Relaxed structures: CaBi2S4

In CaBi2S4, every Bi atom was replaced by As or Sb. Each began in the structure of CaBi2S4, and the atoms and the lattice relaxed within its symmetry.

CaBi2S4 (R-3m), relaxed in rev-vdW-DF2 (Quantum ESPRESSO):
{"group": "R-3m", "cell": {"a": 4.035, "c": 37.801}, "sites": [["Bi", "6c", 0, 0, 0.4263], ["Ca", "3a", 0, 0, 0], ["S", "6c", 0, 0, 0.1312], ["S", "6c", 0, 0, 0.291]]}

CaBi2S4 (R-3m), relaxed in BEEF-vdW (VASP):
{"group": "R-3m", "cell": {"a": 4.084, "c": 39.752}, "sites": [["Bi", "6c", 0, 0, 0.4229], ["Ca", "3a", 0, 0, 0], ["S", "6c", 0, 0, 0.1255], ["S", "6c", 0, 0, 0.2925]]}

CaBi2S4 (R-3m), relaxed in PBEsol+D3 (SIESTA):
{"group": "R-3m", "cell": {"a": 4.016, "c": 36.383}, "sites": [["Bi", "6c", 0, 0, 0.4286], ["Ca", "3a", 0, 0, 0], ["S", "6c", 0, 0, 0.1353], ["S", "6c", 0, 0, 0.2899]]}

CaAs2S4 (R-3m), relaxed in BEEF-vdW (VASP):
{"group": "R-3m", "cell": {"a": 3.784, "c": 38.671}, "sites": [["As", "6c", 0, 0, 0.4229], ["Ca", "3a", 0, 0, 0], ["S", "6c", 0, 0, 0.1231], ["S", "6c", 0, 0, 0.2884]]}

CaAs2S4 (R-3m), relaxed in r2SCAN+D3(BJ) (VASP):
{"group": "R-3m", "cell": {"a": 3.715, "c": 36.951}, "sites": [["As", "6c", 0, 0, 0.426], ["Ca", "3a", 0, 0, 0], ["S", "6c", 0, 0, 0.1274], ["S", "6c", 0, 0, 0.2863]]}

CaAs2S4 (R-3m), relaxed in HSE06+D3(BJ) (VASP):
{"group": "R-3m", "cell": {"a": 3.664, "c": 36.221}, "sites": [["As", "6c", 0, 0, 0.4269], ["Ca", "3a", 0, 0, 0], ["S", "6c", 0, 0, 0.1288], ["S", "6c", 0, 0, 0.2854]]}

CaAs2S4 (R-3m), relaxed in PBEsol+D3 (SIESTA):
{"group": "R-3m", "cell": {"a": 3.723, "c": 35.668}, "sites": [["As", "6c", 0, 0, 0.4284], ["Ca", "3a", 0, 0, 0], ["S", "6c", 0, 0, 0.132], ["S", "6c", 0, 0, 0.2854]]}

CaSb2S4 (R-3m), relaxed in BEEF-vdW (VASP):
{"group": "R-3m", "cell": {"a": 3.992, "c": 39.481}, "sites": [["Ca", "3a", 0, 0, 0], ["S", "6c", 0, 0, 0.1248], ["S", "6c", 0, 0, 0.2913], ["Sb", "6c", 0, 0, 0.4229]]}

CaSb2S4 (R-3m), relaxed in r2SCAN+D3(BJ) (VASP):
{"group": "R-3m", "cell": {"a": 3.927, "c": 37.743}, "sites": [["Ca", "3a", 0, 0, 0], ["S", "6c", 0, 0, 0.1292], ["S", "6c", 0, 0, 0.2896], ["Sb", "6c", 0, 0, 0.4258]]}

CaSb2S4 (R-3m), relaxed in HSE06+D3(BJ) (VASP):
{"group": "R-3m", "cell": {"a": 3.879, "c": 36.867}, "sites": [["Ca", "3a", 0, 0, 0], ["S", "6c", 0, 0, 0.131], ["S", "6c", 0, 0, 0.2887], ["Sb", "6c", 0, 0, 0.427]]}

CaSb2S4 (R-3m), relaxed in PBEsol+D3 (SIESTA):
{"group": "R-3m", "cell": {"a": 3.927, "c": 36.351}, "sites": [["Ca", "3a", 0, 0, 0], ["S", "6c", 0, 0, 0.1343], ["S", "6c", 0, 0, 0.2888], ["Sb", "6c", 0, 0, 0.4284]]}
